Relaxed structures from a DFT study of these cases:
- a parallel bilayer of WS2 in AbA BcB stacking; sites lettered from the bottom, anions in capitals
- a parallel bilayer of WS2 midway between AbA BcB and AbA CaC stacking; sites lettered from the bottom, anions in capitals

They can include metastable forms, forms that only their symmetry keeps from distorting, and reference structures, such as a clean host or a free molecule. Many lattices were held, and may come from another functional.

A free-standing sheet (4 S and 2 W atoms), relaxed in r2SCAN+rVV10:
6
Lattice="2.7482 -1.5867 0 2.7482 1.5867 0 0 0 24" pbc="T T F"
S 0 0 7.302
W 1.832 0 8.867
S 0 0 10.432
S 1.832 0 13.569
W 3.664 0 15.133
S 1.832 0 16.698

A free-standing sheet (4 S and 2 W atoms), relaxed in r2SCAN+rVV10 with the layers' lateral shift held:
6
Lattice="2.7482 -1.5867 0 2.7482 1.5867 0 0 0 24" pbc="T T F"
S 0 0 7.25
W 1.832 0 8.815
S 0 0 10.379
S 2.748 0 13.621
W 4.58 0 15.185
S 2.748 0 16.75

A free-standing sheet (4 S and 2 W atoms), relaxed in rev-vdW-DF2:
6
Lattice="2.7455 -1.5851 0 2.7455 1.5851 0 0 0 24" pbc="T T F"
S 0 0 7.316
W 1.83 0 8.895
S 0 0 10.474
S 1.83 0 13.526
W 3.661 0 15.105
S 1.83 0 16.684

A free-standing sheet (4 S and 2 W atoms), relaxed in rev-vdW-DF2 with the layers' lateral shift held:
6
Lattice="2.7455 -1.5851 0 2.7455 1.5851 0 0 0 24" pbc="T T F"
S 0 0 7.26
W 1.83 0 8.839
S 0 0 10.418
S 2.746 0 13.582
W 4.576 0 15.161
S 2.745 0 16.74

A free-standing sheet (4 S and 2 W atoms), relaxed in LDA:
6
Lattice="2.7114 -1.5654 0 2.7114 1.5654 0 0 0 24" pbc="T T F"
S 0 0 7.402
W 1.808 0 8.966
S 0 0 10.533
S 1.808 0 13.467
W 3.615 0 15.033
S 1.808 0 16.598

A free-standing sheet (4 S and 2 W atoms), relaxed in LDA with the layers' lateral shift held:
6
Lattice="2.7114 -1.5654 0 2.7114 1.5654 0 0 0 24" pbc="T T F"
S 0 0 7.33
W 1.808 0 8.895
S 0 0 10.461
S 2.712 0 13.539
W 4.519 0 15.105
S 2.711 0 16.67
